Relaxed surfaces of Zr4CuO2 (Cmcm)

Miller indices refer to the conventional cell with roughly a = 3.4 Å, b = 11.1 Å, c = 11.4 Å. A slab's termination, or an adsorbate's site, needn't be the most stable one. Unless it was free, the lattice is the bulk crystal's, which may come from another functional.

A (010) slab (4 Cu, 8 O and 16 Zr atoms), relaxed in RPBE:
28
Lattice="3.4397 0 0 0 11.4649 0 0 0 25.8577" pbc="T T F"
Zr 0 0.995 7.76
Zr 0 4.737 7.76
Cu 1.72 2.866 8.651
O 0 6.524 8.798
O 0 10.674 8.798
Zr 0 8.599 9.378
Zr 1.72 5.764 10.174
Zr 1.72 11.434 10.174
Zr 0 2.866 10.791
Cu 1.72 8.599 11.363
O 0 0.718 11.584
O 0 5.014 11.584
Zr 0 7.004 12.808
Zr 0 10.193 12.808
Zr 1.72 1.272 13.05
Zr 1.72 4.461 13.05
O 1.72 6.451 14.274
O 1.72 10.747 14.274
Cu 0 2.866 14.495
Zr 1.72 8.599 15.067
Zr 0 0.031 15.684
Zr 0 5.701 15.684
Zr 1.72 2.866 16.48
O 1.72 0.791 17.06
O 1.72 4.941 17.06
Cu 0 8.599 17.207
Zr 1.72 6.728 18.098
Zr 1.72 10.47 18.098

A (010) slab with H added as an adsorbate (8 Cu, 1 H, 16 O and 32 Zr atoms), relaxed in RPBE with the first 28 atoms held:
57
Lattice="6.8794 0 0 0 11.4649 0 0 0 25.8577" pbc="T T F"
Zr 0 0.995 6.51
Zr 3.44 0.995 6.51
Zr 0 4.737 6.51
Zr 3.44 4.737 6.51
Cu 1.72 2.866 7.401
Cu 5.16 2.866 7.401
O 0 6.524 7.548
O 3.44 6.524 7.548
O 0 10.674 7.548
O 3.44 10.674 7.548
Zr 0 8.599 8.128
Zr 3.44 8.599 8.128
Zr 1.72 5.764 8.924
Zr 5.16 5.764 8.924
Zr 1.72 11.434 8.924
Zr 5.16 11.434 8.924
Zr 0 2.866 9.541
Zr 3.44 2.866 9.541
Cu 1.72 8.599 10.113
Cu 5.16 8.599 10.113
O 0 0.718 10.334
O 3.44 0.718 10.334
O 0 5.014 10.334
O 3.44 5.014 10.334
Zr 0 7.004 11.558
Zr 3.44 7.004 11.558
Zr 0 10.193 11.558
Zr 3.44 10.193 11.558
Zr 1.717 1.266 11.802
Zr 5.163 1.266 11.8
Zr 1.716 4.464 11.8
Zr 5.163 4.465 11.797
O 1.722 6.449 13.027
O 5.158 6.448 13.026
O 1.735 10.744 13.033
O 5.144 10.744 13.03
Cu 3.442 2.87 13.207
Cu 6.877 2.867 13.258
Zr 1.728 8.596 13.813
Zr 5.151 8.595 13.823
Zr 6.876 0.025 14.409
Zr 3.442 0.055 14.443
Zr 0 5.696 14.424
Zr 3.44 5.698 14.443
Zr 1.758 2.856 15.211
Zr 5.121 2.856 15.216
O 1.699 0.783 15.794
O 5.18 0.786 15.798
O 1.699 4.931 15.807
O 5.181 4.933 15.806
Cu 0.01 8.502 15.929
Cu 3.428 8.656 15.975
Zr 5.133 6.713 16.85
Zr 1.747 6.704 16.86
Zr 1.608 10.46 16.882
Zr 5.27 10.454 16.876
H 6.876 11.055 18.087

A (010) slab with H added as an adsorbate (8 Cu, 1 H, 16 O and 32 Zr atoms), relaxed in RPBE with the first 28 atoms held:
57
Lattice="6.8794 0 0 0 11.4649 0 0 0 25.8577" pbc="T T F"
Zr 0 0.995 6.51
Zr 3.44 0.995 6.51
Zr 0 4.737 6.51
Zr 3.44 4.737 6.51
Cu 1.72 2.866 7.401
Cu 5.16 2.866 7.401
O 0 6.524 7.548
O 3.44 6.524 7.548
O 0 10.674 7.548
O 3.44 10.674 7.548
Zr 0 8.599 8.128
Zr 3.44 8.599 8.128
Zr 1.72 5.764 8.924
Zr 5.16 5.764 8.924
Zr 1.72 11.434 8.924
Zr 5.16 11.434 8.924
Zr 0 2.866 9.541
Zr 3.44 2.866 9.541
Cu 1.72 8.599 10.113
Cu 5.16 8.599 10.113
O 0 0.718 10.334
O 3.44 0.718 10.334
O 0 5.014 10.334
O 3.44 5.014 10.334
Zr 0 7.004 11.558
Zr 3.44 7.004 11.558
Zr 0 10.193 11.558
Zr 3.44 10.193 11.558
Zr 1.717 1.262 11.79
Zr 5.159 1.274 11.808
Zr 1.717 4.47 11.79
Zr 5.159 4.458 11.808
O 1.717 6.444 13.025
O 5.158 6.447 13.024
O 1.717 10.753 13.025
O 5.158 10.75 13.024
Cu 0.028 2.866 13.242
Cu 3.402 2.866 13.23
Zr 1.725 8.599 13.819
Zr 5.177 8.599 13.772
Zr 3.434 0.025 14.438
Zr 3.434 5.707 14.438
Zr 6.875 0.008 14.458
Zr 6.875 5.724 14.458
Zr 5.147 2.866 15.184
Zr 1.716 2.866 15.252
O 1.702 0.781 15.81
O 5.145 0.82 15.811
O 5.145 4.913 15.811
O 1.702 4.951 15.81
Cu 3.576 8.599 15.908
Cu 6.753 8.599 15.938
Zr 1.775 6.785 16.821
Zr 1.775 10.413 16.821
Zr 5.059 6.642 16.895
Zr 5.059 10.555 16.895
H 0.738 8.599 17.448
